Relaxed surfaces of Ti10O19 (C2/m)

Miller indices refer to the conventional cell with roughly a = 12.3 Å, b = 3.8 Å, c = 16.1 Å, beta = 111.3°. A slab's termination, or an adsorbate's site, needn't be the most stable one. Unless it was free, the lattice is the bulk crystal's, which may come from another functional.

A (001) slab (19 O and 10 Ti atoms, net moment 1.4 μB), relaxed in r2SCAN:
29
Lattice="3.7583 0 0 1.8792 6.1309 0 0 0 27.9861" pbc="T T F"
O 1.879 2.253 7.358
O 1.879 6.115 7.498
O 3.758 4.49 7.551
Ti 1.879 0.459 7.824
Ti 1.879 4.033 7.862
O 1.879 0.56 9.62
O 1.879 3.935 9.67
Ti 1.879 0.426 11.396
Ti 1.879 4.131 11.449
O 3.758 0.012 11.63
O 3.758 4.486 11.858
O 1.879 2.223 11.989
O 1.879 4.213 13.701
O 1.879 0.293 13.993
Ti 1.879 2.128 13.97
Ti 3.758 4.588 14.016
O 3.758 2.504 14.286
O 3.758 4.493 15.997
O 1.879 2.23 16.128
O 3.758 0.574 16.356
Ti 3.758 2.585 16.537
Ti 1.879 0.159 16.59
O 3.758 2.781 18.316
O 1.879 0.026 18.366
Ti 3.758 2.683 20.124
Ti 1.879 0.127 20.162
O 1.879 2.226 20.435
O 3.758 0.601 20.488
O 3.758 4.463 20.628

A (110) slab (57 O and 30 Ti atoms, net moment 5.5 μB), relaxed in r2SCAN:
87
Lattice="6.4124 0 0 0.8305 15.0519 0 0 0 24.7038" pbc="T T F"
O 6.431 2.271 7.361
O 4.525 8.445 7.489
O 1.775 0.151 7.719
O 6.316 6.319 7.939
Ti 1.7 2.289 8.028
O 1.976 4.108 8.01
O 4.761 12.808 7.983
O 6.542 10.231 8.113
O 3.642 1.704 8.176
Ti 6.201 8.365 8.171
O 1.761 7.911 8.321
Ti 4.406 14.712 8.301
Ti 1.706 5.833 8.603
Ti 6.277 11.879 8.691
O 6.286 15.03 8.696
Ti 5.319 2.132 8.844
O 1.54 12.716 8.948
O 3.544 6.28 8.998
Ti 3.407 8.435 8.977
O 5.127 3.939 9.151
O 3.23 10.273 9.181
Ti 1.595 14.614 9.196
Ti 5.259 5.678 9.404
Ti 3.545 12.021 9.52
O 0.959 1.771 9.641
O 5.469 8.101 9.795
O 3.545 14.202 9.909
O 0.869 5.6 10.157
O 5.419 11.841 10.304
O 5.133 1.799 10.842
O 3.253 8.138 11.006
O 1.323 14.668 11.205
O 5.088 5.887 11.38
Ti 0.572 1.856 11.574
O 3.234 12.175 11.552
Ti 5.123 8.066 11.726
O 0.77 3.567 11.925
Ti 3.267 14.275 11.876
O 2.407 1.213 11.986
Ti 0.607 5.411 12.115
O 0.504 7.545 12.14
O 5.332 9.826 12.132
Ti 5.135 11.578 12.248
O 5.04 14.235 12.352
Ti 4.115 1.841 12.456
O 3.918 3.592 12.572
O 2.334 5.873 12.563
Ti 2.231 8.007 12.588
O 6.843 12.206 12.718
O 2.067 9.851 12.779
Ti 6.813 14.195 12.828
Ti 4.127 5.352 12.978
Ti 2.266 11.562 13.13
O 6.016 1.243 13.152
O 4.162 7.531 13.324
O 2.345 13.802 13.499
O 5.997 5.28 13.698
O 4.117 11.62 13.862
O 3.831 1.577 14.399
O 1.968 7.818 14.547
O 6.535 14.268 14.795
O 3.78 5.317 14.909
O 1.878 11.647 15.063
Ti 5.705 1.397 15.184
Ti 3.991 7.74 15.3
O 6.02 3.145 15.523
Ti 2.073 13.856 15.508
O 4.123 9.479 15.552
Ti 5.843 4.983 15.726
O 5.706 7.138 15.705
O 1.298 0.702 15.756
Ti 3.931 11.286 15.859
Ti 2.973 1.539 16.013
O 3.794 13.44 16.007
Ti 1.131 7.586 16.101
O 1.077 5.507 16.382
Ti 5.674 13.758 16.403
Ti 3.049 5.054 16.533
O 5.607 11.714 16.527
O 2.708 3.187 16.591
O 4.489 0.61 16.721
O 0.862 9.31 16.694
Ti 1.137 11.129 16.675
O 2.934 7.099 16.765
O 1.063 13.267 16.985
O 4.725 4.973 17.215
O 2.819 11.147 17.343

A (20-1) slab (38 O and 20 Ti atoms, net moment 3.9 μB), relaxed in r2SCAN:
58
Lattice="3.7583 0 0 1.8792 14.9572 0 0 0 25.6683" pbc="T T F"
O 1.879 4.297 7
O 1.879 0.589 7.337
Ti 1.879 2.638 7.658
O 1.879 7.81 7.665
O 3.758 2.294 7.818
Ti 3.758 0.144 7.89
Ti 1.879 6.01 7.887
O 1.879 13.273 7.925
O 3.758 5.832 8.206
O 1.879 10.424 9.006
Ti 1.879 8.653 9.334
Ti 1.879 12.205 9.388
O 1.879 2.543 9.557
O 3.758 0.342 9.711
O 1.879 6.271 9.797
O 3.758 8.277 9.818
O 3.758 12.397 9.848
Ti 3.758 2.427 10.102
Ti 3.758 5.944 10.223
O 3.758 4.233 10.499
O 1.879 8.69 11.392
O 1.879 12.804 11.423
Ti 3.758 0.028 11.609
Ti 3.758 12.332 11.848
O 3.758 1.965 11.921
Ti 3.758 8.714 11.872
O 3.758 14.674 11.915
O 3.758 6.588 11.965
O 3.758 10.58 12.042
O 3.758 4.257 13.626
O 3.758 8.249 13.703
O 3.758 12.873 13.747
O 3.758 0.164 13.753
Ti 3.758 2.506 13.82
Ti 3.758 6.123 13.796
Ti 3.758 14.809 14.059
O 1.879 2.033 14.245
O 1.879 6.147 14.276
O 3.758 10.604 15.169
Ti 3.758 8.893 15.445
Ti 3.758 12.41 15.566
O 3.758 2.44 15.821
O 3.758 6.561 15.85
O 1.879 8.566 15.872
O 3.758 14.496 15.957
O 1.879 12.294 16.111
Ti 1.879 2.632 16.28
Ti 1.879 6.184 16.334
O 1.879 4.413 16.663
O 3.758 9.005 17.462
O 1.879 1.564 17.744
Ti 1.879 8.827 17.781
Ti 3.758 14.693 17.778
O 3.758 12.543 17.85
O 1.879 7.027 18.003
Ti 1.879 12.199 18.011
O 1.879 14.248 18.332
O 1.879 10.54 18.669

A (111) slab (76 O and 40 Ti atoms, net moment 6.9 μB), relaxed in r2SCAN:
116
Lattice="6.4124 0 0 1.9319 15.8672 0 0 0 30.0818" pbc="T T F"
O 4.59 7.22 7.679
O 1.606 7.072 8.036
O 6.398 9.578 8.107
Ti 6.287 7.75 8.223
O 4.706 11.941 8.777
Ti 3.191 7.442 8.852
O 2.575 14.304 9.059
O 5.267 0.542 9.211
Ti 6.23 10.939 9.245
O 3.125 9.205 9.309
Ti 4.375 13.716 9.533
O 1.517 11.603 9.702
Ti 0.545 0.399 9.819
O 5.977 7.421 9.899
O 4.451 15.686 9.914
O 6.261 13.854 9.998
Ti 3.512 10.805 10.099
O 0.862 2.17 10.199
Ti 7.981 13.394 10.392
O 3.412 6.561 10.516
O 5.271 4.362 10.637
Ti 4.19 0.104 10.673
O 5.405 10.357 10.762
O 3.528 12.814 10.965
Ti 0.6 3.688 11.191
O 4.039 1.783 11.341
Ti 5.316 6.364 11.277
O 8.174 15.419 11.303
O 2.465 4.057 11.567
O 7.086 5.737 11.628
Ti 4.17 3.458 11.954
O 3.274 10.449 12.104
Ti 2.39 6.09 12.233
O 5.345 7.924 12.33
O 7.748 12.956 12.341
O 5.957 15.152 12.527
Ti 5.174 9.628 12.61
O 6.19 3.115 12.654
O 4.281 5.504 12.765
O 2.214 7.863 12.788
Ti 3.302 12.448 12.891
O 6.875 10.195 13.22
Ti 7.822 15.06 13.206
O 5.076 12.345 13.322
Ti 2.299 9.488 13.508
O 3.236 14.346 13.472
Ti 6.831 12.106 13.812
O 3.969 3.106 13.923
O 6.088 0.774 13.953
O 2.142 5.386 14.032
Ti 4.956 14.737 14.121
O 4.187 9.472 14.232
O 2.382 11.613 14.343
Ti 5.908 2.523 14.51
O 6.932 14.092 14.624
O 2.847 0.552 14.731
Ti 4.051 5.231 14.698
O 5.815 4.605 14.996
O 1.232 2.853 15.086
Ti 2.996 2.227 15.383
O 4.2 6.907 15.351
O 2.047 9.234 15.458
Ti 1.139 4.936 15.572
O 6.597 11.712 15.739
O 4.792 13.854 15.85
Ti 4.023 8.589 15.96
O 4.905 2.073 16.05
O 0.959 6.684 16.129
O 3.078 4.353 16.159
Ti 2.148 11.22 16.27
O 5.743 8.98 16.61
Ti 6.68 13.838 16.574
O 3.903 10.98 16.76
Ti 1.157 8.266 16.876
O 2.104 13.131 16.861
Ti 5.677 10.878 17.19
O 2.766 1.954 17.316
O 6.765 15.463 17.294
O 0.857 4.343 17.428
Ti 3.805 13.697 17.472
O 3.022 8.173 17.555
O 7.644 10.37 17.74
Ti 4.657 1.369 17.849
O 3.634 15.402 17.752
O 5.705 12.876 17.978
Ti 2.877 4 18.128
O 6.373 1.721 18.454
O 4.582 3.402 18.515
O 3.008 5.676 18.741
Ti 1.731 1.095 18.805
O 7.218 7.907 18.779
Ti 6.447 3.77 18.891
O 5.451 10.512 19.117
O 3.574 12.969 19.32
O 1.776 3.097 19.444
Ti 2.857 7.354 19.409
O 3.635 0.898 19.566
Ti 7.41 9.932 19.69
O 6.185 5.289 19.883
Ti 5.467 12.521 19.983
O 2.718 9.472 20.084
O 1.07 0.038 20.183
O 4.528 7.639 20.167
Ti 6.502 7.06 20.263
O 7.462 11.723 20.38
Ti 4.604 9.61 20.549
Ti 2.749 12.387 20.837
O 5.854 14.121 20.773
O 1.78 6.917 20.871
O 6.404 9.022 21.023
Ti 3.856 0.017 21.23
O 4.273 11.385 21.305
Ti 2.692 15.576 21.859
O 5.441 0.387 22.045
O 2.581 13.748 21.975
O 2.457 0.239 22.402

A (10-1) slab (38 O and 20 Ti atoms, net moment 4 μB), relaxed in r2SCAN:
58
Lattice="3.7583 0 0 0 16.2756 0 0 0 25.462" pbc="T T F"
O 1.879 10.354 7.371
O 0 15.53 7.535
Ti 0 10.758 7.551
O 0 12.581 7.585
O 1.879 1.52 7.948
Ti 0 0.901 8.288
Ti 0 14.046 8.593
O 1.879 7.816 8.758
O 0 2.873 9.093
Ti 1.879 3.229 9.087
O 1.879 4.999 9.131
O 1.879 14.017 9.098
O 0 9.85 9.186
Ti 1.879 9.495 9.596
O 0 0.332 9.998
Ti 1.879 6.619 10.068
O 1.879 11.401 10.305
O 0 6.432 10.582
O 0 13.666 10.69
O 1.879 2.314 10.767
Ti 1.879 13.028 10.844
O 1.879 8.555 11.14
Ti 0 2.272 11.221
Ti 0 15.628 11.652
O 1.879 15.241 11.838
O 0 3.917 11.964
O 1.879 6.129 12.243
Ti 0 5.66 12.409
O 0 1.083 12.667
O 1.879 12.773 12.795
Ti 1.879 8.196 13.053
O 0 7.727 13.219
O 1.879 9.939 13.498
O 0 14.891 13.624
Ti 1.879 14.504 13.81
Ti 1.879 11.584 14.241
O 0 5.301 14.322
Ti 0 0.828 14.618
O 0 11.542 14.695
O 1.879 0.19 14.772
O 1.879 7.424 14.88
O 0 2.454 15.157
Ti 0 7.237 15.394
O 1.879 13.524 15.464
Ti 0 4.361 15.866
O 1.879 4.006 16.276
O 0 8.857 16.331
Ti 0 10.626 16.375
O 1.879 10.982 16.369
O 0 16.114 16.364
O 0 6.04 16.704
Ti 1.879 16.085 16.869
Ti 1.879 12.955 17.174
O 0 12.336 17.514
O 1.879 1.275 17.877
Ti 1.879 3.098 17.911
O 1.879 14.602 17.927
O 0 3.502 18.091
